Relaxed point defects in ZnSnAs2 (I-42d)

Each is one defect in a periodic cell, named by the atoms that it adds and removes. Nearby atoms may have rearranged, and its site needn't be the most stable one. Unless it was free, the lattice is the bulk crystal's, which may come from another functional.

As in place of one Zn atom (As25Sn12Zn11, charge +3), relaxed in r2SCAN+rVV10:
48
Lattice="2.9191 -8.7572 -5.859 2.9191 8.7572 -5.859 8.7572 -2.9191 5.859" pbc="T T T"
Zn 5.943 -2.917 -8.779
Zn 5.738 2.95 -8.77
Sn 8.775 -0.067 -8.746
As 4.368 -4.178 -7.346
As 7.284 -1.598 -7.266
As 4.378 1.597 -7.301
Sn 5.877 -5.782 -5.953
As 2.925 -8.748 -5.856
Zn 2.926 2.922 -5.87
Zn 8.735 2.887 -5.895
Zn 8.729 -2.962 -5.848
Sn 5.804 -0.002 -5.82
Sn 11.62 0.03 -5.79
Sn 5.888 5.784 -5.786
As 4.269 -7.25 -4.376
As 7.403 -4.399 -4.364
As 13.253 -4.405 -4.38
As 4.201 -1.476 -4.361
As 10.032 -1.484 -4.4
As 7.438 1.452 -4.408
As 4.236 4.353 -4.388
Zn 8.731 -0.006 -2.951
Sn 11.588 2.905 -2.967
Zn 8.738 5.724 -2.957
Zn 8.767 -5.826 -2.936
Sn 5.833 -2.902 -2.922
Sn 11.642 -2.851 -2.903
Zn 2.955 0.091 -2.946
Sn 5.854 2.896 -2.948
As 10.191 -10.336 -1.495
As 7.309 -7.158 -1.496
As 4.372 -4.528 -1.498
As 10.215 -4.514 -1.485
As 1.488 -1.333 -1.479
As 7.292 -1.311 -1.468
As 10.218 1.28 -1.481
As 7.269 4.506 -1.456
As 4.41 1.317 -1.449
Sn 8.73 2.868 -0.079
Zn 11.663 -5.797 -0.015
Sn 8.76 -2.904 -0.032
Zn 5.876 0.01 0.003
As 7.148 -4.386 1.398
As 10.368 -1.462 1.437
As 10.352 -7.253 1.457
As 4.563 -1.451 1.49
As 7.166 1.465 1.492
Sn 8.838 0.029 2.886

Zn in place of one As atom (As23Sn12Zn13, charge +1), loosely relaxed in r2SCAN+rVV10:
48
Lattice="2.9191 -8.7572 -5.859 2.9191 8.7572 -5.859 8.7572 -2.9191 5.859" pbc="T T T"
Zn 5.929 -2.889 -8.81
Sn 8.62 -0.05 -8.667
Zn 5.658 3.1 -8.561
As 4.368 -4.137 -7.443
As 4.4 1.511 -7.293
As 7.325 -1.718 -7.191
Sn 5.652 -5.812 -5.955
Zn 2.957 2.936 -5.859
Zn 8.784 -3.047 -5.77
Sn 5.88 -0.058 -5.807
Sn 11.646 -0.026 -5.833
Zn 4.241 -7.323 -4.375
As 7.342 -4.482 -4.404
As 13.327 -4.353 -4.379
As 4.214 -1.474 -4.396
As 10.066 -1.493 -4.365
As 7.455 1.467 -4.385
As 4.288 4.383 -4.401
Zn 8.722 -5.873 -2.955
Sn 5.851 -2.918 -2.964
Zn 2.973 0.063 -2.961
Sn 11.668 -2.944 -2.929
Zn 8.762 0.007 -2.924
Sn 5.869 2.931 -2.916
As 10.225 -10.268 -1.507
As 7.302 -7.209 -1.472
As 10.163 -4.524 -1.487
As 1.556 -1.304 -1.478
As 7.266 -1.297 -1.475
As 10.28 1.321 -1.493
As 4.354 1.387 -1.46
As 7.342 4.533 -1.456
As 4.436 -4.508 -1.442
Zn 11.498 5.67 -0.244
Zn 11.685 -5.807 -0.074
Zn 5.894 -5.873 0.005
Sn 2.976 -2.901 0.042
Sn 8.747 -2.885 -0.027
Zn 5.802 0.036 -0.028
Sn 8.812 2.914 -0.036
As 10.407 -7.315 1.41
As 10.363 -1.446 1.439
As 7.165 1.491 1.411
As 7.179 -4.365 1.456
As 4.494 -1.371 1.508
Sn 8.809 -5.813 2.918
Zn 5.844 -2.903 2.911
Sn 8.777 0.064 2.859

Zn in place of one As atom (As23Sn12Zn13, charge +3), relaxed in r2SCAN+rVV10:
48
Lattice="2.9191 -8.7572 -5.859 2.9191 8.7572 -5.859 8.7572 -2.9191 5.859" pbc="T T T"
Zn 6.114 0.672 -9.369
Zn 5.938 -2.936 -8.751
Sn 8.655 0.018 -8.808
Zn 5.613 3.229 -8.587
As 4.454 1.449 -7.379
As 4.326 -4.203 -7.336
As 7.385 -1.676 -7.248
Sn 6.061 -5.574 -6.076
Sn 11.613 -0.04 -5.883
Zn 2.976 2.952 -5.878
Zn 8.833 -3.013 -5.789
Zn 2.933 -2.868 -5.843
Sn 5.911 -0.096 -5.79
As 4.219 -1.45 -4.36
As 10.046 -1.462 -4.359
As 7.465 1.448 -4.396
As 4.283 4.371 -4.396
As 7.443 -4.395 -4.273
As 13.296 -4.388 -4.303
Zn 8.791 -5.925 -2.906
Sn 11.564 -2.979 -2.916
Sn 5.81 -2.883 -2.898
Zn 2.91 0.047 -2.934
Zn 8.72 -0.004 -2.9
Sn 5.891 2.918 -2.949
Zn 8.715 5.864 -2.939
As 10.204 -10.304 -1.516
As 7.263 -7.187 -1.5
As 1.498 -1.334 -1.48
As 4.397 1.322 -1.458
As 10.289 1.288 -1.52
As 7.34 4.503 -1.451
As 10.159 -4.557 -1.421
As 4.408 -4.514 -1.421
As 7.274 -1.304 -1.44
Zn 11.461 5.633 -0.235
Sn 8.819 2.865 -0.072
Zn 5.878 -5.865 0.004
Sn 2.944 -2.897 0.029
Sn 8.729 -2.905 -0.001
Zn 5.861 0.033 0.025
As 10.327 -7.301 1.375
As 10.403 -1.47 1.404
As 7.127 -4.348 1.459
As 4.489 -1.381 1.472
As 7.223 1.478 1.456
Sn 8.756 -5.808 2.885
Sn 8.815 -0.017 2.863

Zn in place of one As atom (As23Sn12Zn13, charge -1), relaxed in r2SCAN+rVV10:
48
Lattice="2.9191 -8.7572 -5.859 2.9191 8.7572 -5.859 8.7572 -2.9191 5.859" pbc="T T T"
Zn 5.891 -2.872 -8.804
Zn 5.667 2.959 -8.627
As 4.467 -4.229 -7.372
As 7.37 -1.611 -7.305
As 4.357 1.514 -7.246
Zn 3.016 -2.93 -5.912
Zn 8.803 -2.931 -5.851
Zn 14.392 -2.864 -5.916
Sn 5.763 -5.903 -5.784
Sn 5.899 -0.063 -5.829
Zn 4.037 -7.349 -4.479
As 7.471 -4.388 -4.432
As 13.267 -4.406 -4.438
As 4.262 -1.48 -4.37
As 10.12 -1.459 -4.391
As 7.473 1.466 -4.402
As 4.265 4.384 -4.408
Sn 5.891 -2.958 -2.959
Sn 5.715 -8.564 -2.903
Zn 8.755 -5.835 -2.945
Sn 11.693 -2.957 -2.946
Zn 2.954 0.015 -2.914
Zn 8.777 -0.011 -2.934
Sn 5.848 2.906 -2.937
As 10.137 -10.338 -1.583
As 4.399 -4.529 -1.471
As 10.239 -4.545 -1.466
As 7.305 -1.338 -1.466
As 10.243 1.333 -1.483
As 4.391 1.353 -1.461
As 7.314 4.51 -1.485
As 7.37 -7.168 -1.428
As 1.437 -1.242 -1.424
Sn 8.805 -8.76 0
Zn 5.898 -5.851 -0.021
Sn 2.914 -2.878 -0.007
Sn 8.786 -2.924 -0.015
Zn 5.806 -0.041 -0.025
Zn 11.664 0.02 0.019
Sn 8.73 2.882 -0.004
As 7.13 1.417 1.45
As 10.433 -7.297 1.457
As 7.173 -4.366 1.45
As 10.363 -1.46 1.474
As 4.415 -1.381 1.487
Zn 5.767 -2.909 2.838
Sn 8.802 -5.802 2.935
Sn 8.779 0.034 2.928

Zn in place of one As atom (As23Sn12Zn13, charge -3), relaxed in r2SCAN+rVV10:
48
Lattice="2.9191 -8.7572 -5.859 2.9191 8.7572 -5.859 8.7572 -2.9191 5.859" pbc="T T T"
Zn 5.882 -2.884 -8.803
Zn 5.807 2.892 -8.792
As 4.434 -4.22 -7.355
As 7.371 -1.603 -7.319
As 4.359 1.605 -7.259
Zn 2.958 -2.933 -5.884
Sn 5.873 -0.034 -5.881
Zn 8.789 -2.923 -5.845
Sn 5.661 -5.935 -5.719
Zn 4.036 -7.306 -4.353
As 7.452 -4.396 -4.447
As 13.3 -4.356 -4.435
As 4.26 -1.463 -4.382
As 10.13 -1.446 -4.402
As 7.465 1.467 -4.429
As 4.295 4.41 -4.418
Sn 5.725 -8.651 -3.07
Sn 5.868 -2.976 -2.96
Zn 8.717 -5.848 -2.927
Sn 11.716 -2.915 -2.927
Zn 2.94 0.008 -2.888
Zn 8.767 -0.006 -2.944
Sn 5.845 2.898 -2.94
As 10.205 -10.392 -1.501
As 7.302 -7.227 -1.485
As 4.352 -4.536 -1.495
As 10.226 -4.519 -1.477
As 7.283 -1.325 -1.476
As 10.222 1.343 -1.475
As 7.32 4.497 -1.464
As 1.421 -1.284 -1.44
As 4.355 1.39 -1.443
Zn 5.87 -5.854 -0.083
Zn 11.669 -11.605 -0.009
Sn 8.813 -8.732 -0.026
Sn 8.763 -2.91 -0.01
Sn 2.991 -2.843 -0.014
Zn 5.776 -0.018 -0.019
Zn 11.659 0.025 0.03
Sn 8.744 2.895 0.044
As 7.146 -4.394 1.422
As 10.375 -7.281 1.49
As 4.533 -1.444 1.542
As 10.35 -1.45 1.492
As 7.128 1.414 1.468
Sn 8.78 -5.812 2.894
Zn 5.84 -2.942 2.898
Sn 8.76 0.014 2.968

Zn in place of one As atom (As23Sn12Zn13, charge +2, atomic moments summing to 0.6 μB), relaxed in r2SCAN+rVV10:
48
Lattice="2.9191 -8.7572 -5.859 2.9191 8.7572 -5.859 8.7572 -2.9191 5.859" pbc="T T T"
Zn 6.177 0.709 -9.4
Sn 8.68 -0.009 -8.761
Zn 5.934 -2.956 -8.739
Zn 5.647 3.259 -8.608
As 4.48 1.469 -7.399
As 4.416 -4.252 -7.311
As 7.375 -1.692 -7.226
Zn 2.971 -2.9 -5.925
Sn 11.616 -0.038 -5.883
Zn 2.974 2.955 -5.879
Zn 8.791 -3.071 -5.784
Sn 5.908 -0.088 -5.783
Zn 8.781 2.887 -5.846
Sn 5.665 -5.953 -5.75
As 7.357 -4.46 -4.368
As 4.221 -1.479 -4.382
As 10.031 -1.478 -4.39
As 7.431 1.477 -4.368
As 4.285 4.378 -4.402
As 13.33 -4.361 -4.307
Zn 8.756 -5.837 -2.943
Sn 11.586 -2.952 -2.938
Sn 5.865 -2.897 -2.934
Zn 8.736 0.009 -2.93
Zn 2.985 0.053 -2.939
Sn 5.823 2.914 -2.886
As 10.217 -10.283 -1.532
As 7.281 -7.164 -1.496
As 1.519 -1.318 -1.496
As 7.297 -1.297 -1.456
As 10.29 1.303 -1.524
As 7.34 4.512 -1.465
As 4.429 -4.483 -1.424
As 10.181 -4.537 -1.442
As 4.352 1.342 -1.401
Zn 11.483 5.66 -0.254
Sn 8.822 2.889 -0.069
Sn 2.95 -2.888 0.03
Sn 8.761 -2.885 -0.006
Zn 5.864 0.048 -0.015
As 10.335 -7.279 1.361
As 7.147 -4.341 1.44
As 10.412 -1.456 1.427
As 4.506 -1.371 1.467
As 7.21 1.506 1.453
Sn 8.767 -5.797 2.885
Zn 5.814 -2.894 2.913
Sn 8.83 0.05 2.875

Zn in place of one As atom (As23Sn12Zn13, charge -2, atomic moments summing to 0.5 μB), relaxed in r2SCAN+rVV10:
48
Lattice="2.9191 -8.7572 -5.859 2.9191 8.7572 -5.859 8.7572 -2.9191 5.859" pbc="T T T"
Zn 5.884 -2.879 -8.806
Zn 5.773 2.918 -8.727
As 4.45 -4.225 -7.364
As 7.369 -1.607 -7.314
As 4.369 1.568 -7.263
Zn 2.981 -2.942 -5.893
Zn 14.5 -2.863 -5.889
Sn 5.88 -0.05 -5.858
Sn 5.723 -5.916 -5.758
Zn 8.794 -2.928 -5.848
Zn 4.024 -7.303 -4.424
As 7.464 -4.391 -4.434
As 13.281 -4.384 -4.439
As 4.259 -1.477 -4.378
As 10.125 -1.456 -4.396
As 7.466 1.462 -4.413
As 4.274 4.392 -4.415
Sn 5.707 -8.596 -2.99
Sn 5.88 -2.966 -2.956
Zn 8.736 -5.844 -2.93
Sn 11.709 -2.935 -2.935
Zn 2.947 0.01 -2.906
Zn 8.776 -0.01 -2.937
Sn 5.845 2.902 -2.94
As 10.168 -10.368 -1.537
As 7.33 -7.196 -1.451
As 4.381 -4.525 -1.469
As 10.236 -4.533 -1.47
As 7.296 -1.331 -1.47
As 10.234 1.337 -1.478
As 4.376 1.366 -1.455
As 7.314 4.502 -1.476
As 1.432 -1.268 -1.437
Sn 8.807 -8.745 -0.01
Zn 5.889 -5.844 -0.036
Sn 2.946 -2.865 -0.009
Sn 8.777 -2.918 -0.014
Zn 5.796 -0.03 -0.02
Zn 11.666 0.016 0.018
Sn 8.735 2.886 0.018
As 7.162 -4.369 1.445
As 10.397 -7.29 1.481
As 10.355 -1.454 1.481
As 4.462 -1.408 1.508
As 7.128 1.416 1.462
Sn 8.79 -5.807 2.915
Zn 5.794 -2.916 2.867
Sn 8.765 0.022 2.949

Zn in place of one Sn atom (As24Sn11Zn13, charge -2), relaxed in r2SCAN+rVV10:
48
Lattice="2.9191 -8.7572 -5.859 2.9191 8.7572 -5.859 8.7572 -2.9191 5.859" pbc="T T T"
Zn 5.839 -0.001 -11.693
Zn 5.916 -2.899 -8.739
Sn 8.709 -0.055 -8.737
Zn 5.776 2.886 -8.743
As 4.378 -4.231 -7.307
As 7.217 -1.52 -7.222
As 4.47 1.505 -7.225
Sn 5.841 -5.845 -5.854
Zn 8.713 -2.9 -5.91
Zn 5.842 -0.007 -5.872
Zn 2.98 2.892 -5.916
Sn 5.84 5.817 -5.856
Zn 2.948 -2.863 -5.808
Sn 11.655 0.005 -5.848
Zn 8.717 2.873 -5.816
As 4.332 -1.368 -4.487
As 7.346 1.362 -4.497
As 4.247 -7.297 -4.369
As 7.423 -4.367 -4.383
As 13.279 -4.385 -4.356
As 10.072 -1.485 -4.391
As 4.244 4.358 -4.379
Sn 5.776 -2.879 -2.975
Zn 2.948 -0.064 -2.979
Zn 8.733 0.054 -2.994
Sn 5.893 2.861 -2.984
Zn 8.755 -5.834 -2.929
Sn 11.72 -2.863 -2.881
Sn 11.675 2.918 -2.926
Zn 8.744 5.832 -2.927
As 10.211 -10.351 -1.454
As 7.283 -7.165 -1.472
As 4.384 -4.524 -1.47
As 10.227 -4.51 -1.468
As 1.463 -1.32 -1.455
As 7.301 -1.325 -1.494
As 4.368 1.323 -1.485
As 10.215 1.31 -1.462
As 7.281 4.5 -1.461
Sn 8.755 -2.912 -0.013
Zn 5.838 -0.004 -0.028
Sn 8.771 2.929 0.003
As 10.359 -7.293 1.464
As 7.157 -4.382 1.457
As 10.366 -1.456 1.461
As 4.505 -1.448 1.469
As 7.165 1.45 1.462
Sn 8.773 -0.002 2.937

Sn in place of one Zn atom (As24Sn13Zn11, charge +2), loosely relaxed in r2SCAN+rVV10:
48
Lattice="2.9191 -8.7572 -5.859 2.9191 8.7572 -5.859 8.7572 -2.9191 5.859" pbc="T T T"
Zn 5.904 -2.956 -8.754
Sn 8.798 -0.049 -8.745
Zn 5.776 2.971 -8.746
As 4.373 -4.221 -7.312
As 7.291 -1.596 -7.3
As 4.38 1.597 -7.314
Sn 2.919 -8.75 -5.856
Sn 5.893 -5.791 -5.904
Zn 8.75 -2.928 -5.864
Zn 8.742 2.896 -5.882
Sn 5.828 0 -5.846
Sn 11.636 0.044 -5.815
Sn 5.87 5.79 -5.812
As 7.439 -4.365 -4.377
As 4.234 -1.464 -4.39
As 10.057 -1.467 -4.404
As 7.437 1.455 -4.404
As 4.228 4.355 -4.395
As 4.33 -7.198 -4.301
As 13.18 -4.476 -4.31
Zn 2.966 0.064 -2.967
Sn 11.612 2.885 -2.973
Zn 8.716 5.759 -2.975
Zn 8.763 -5.823 -2.936
Sn 5.836 -2.906 -2.928
Sn 11.627 -2.876 -2.89
Zn 8.739 -0.007 -2.948
Sn 5.842 2.902 -2.946
As 10.124 -10.273 -1.561
As 1.541 -1.4 -1.553
As 7.306 -7.147 -1.478
As 4.385 -4.515 -1.468
As 10.2 -4.516 -1.458
As 7.294 -1.316 -1.468
As 4.396 1.318 -1.454
As 10.211 1.29 -1.474
As 7.273 4.514 -1.469
Sn 8.707 2.87 -0.064
Zn 11.674 -5.806 -0.009
Sn 8.743 -2.913 -0.012
Zn 5.862 0.002 -0.007
Zn 11.677 -0.008 -0.013
As 7.145 -4.391 1.427
As 10.355 -1.464 1.446
As 10.363 -7.273 1.456
As 4.535 -1.455 1.459
As 7.147 1.461 1.475
Sn 8.812 0.041 2.882

Sn in place of one Zn atom (As24Sn13Zn11, charge +1, atomic moments summing to 0.6 μB), relaxed in r2SCAN+rVV10:
48
Lattice="2.9191 -8.7572 -5.859 2.9191 8.7572 -5.859 8.7572 -2.9191 5.859" pbc="T T T"
Sn 8.795 -0.05 -8.762
Zn 5.775 2.957 -8.753
Zn 5.911 -2.961 -8.748
As 4.373 -4.21 -7.316
As 7.305 -1.6 -7.297
As 4.377 1.595 -7.312
Sn 5.869 -5.803 -5.901
Zn 8.751 -2.936 -5.862
Sn 5.828 -0.013 -5.85
Zn 8.743 2.895 -5.872
Sn 11.612 0.059 -5.838
Sn 5.891 5.772 -5.829
As 7.438 -4.37 -4.385
As 4.231 -1.469 -4.384
As 10.058 -1.468 -4.402
As 7.439 1.452 -4.402
As 4.234 4.356 -4.395
As 4.321 -7.205 -4.295
As 13.175 -4.486 -4.272
Zn 2.967 0.063 -2.972
Sn 11.638 2.892 -2.974
Zn 8.726 5.798 -2.968
Zn 8.759 -5.824 -2.938
Sn 5.837 -2.916 -2.929
Sn 11.616 -2.891 -2.879
Zn 8.747 -0.007 -2.944
Sn 5.847 2.906 -2.943
As 10.124 -10.226 -1.554
As 1.592 -1.419 -1.558
As 7.283 -7.122 -1.488
As 4.406 -4.542 -1.476
As 7.296 -1.313 -1.472
As 4.396 1.323 -1.454
As 10.217 1.305 -1.469
As 7.285 4.533 -1.479
As 10.186 -4.52 -1.438
Sn 8.708 2.887 -0.056
Zn 11.667 -5.815 -0.005
Sn 8.727 -2.917 0
Zn 5.857 -0.001 -0.014
Zn 11.673 -0.008 -0.014
Sn 11.666 5.817 -0.02
As 4.543 -1.455 1.447
As 10.351 -1.458 1.449
As 10.36 -7.289 1.451
As 7.134 -4.386 1.452
As 7.139 1.47 1.464
Sn 8.799 0.056 2.875
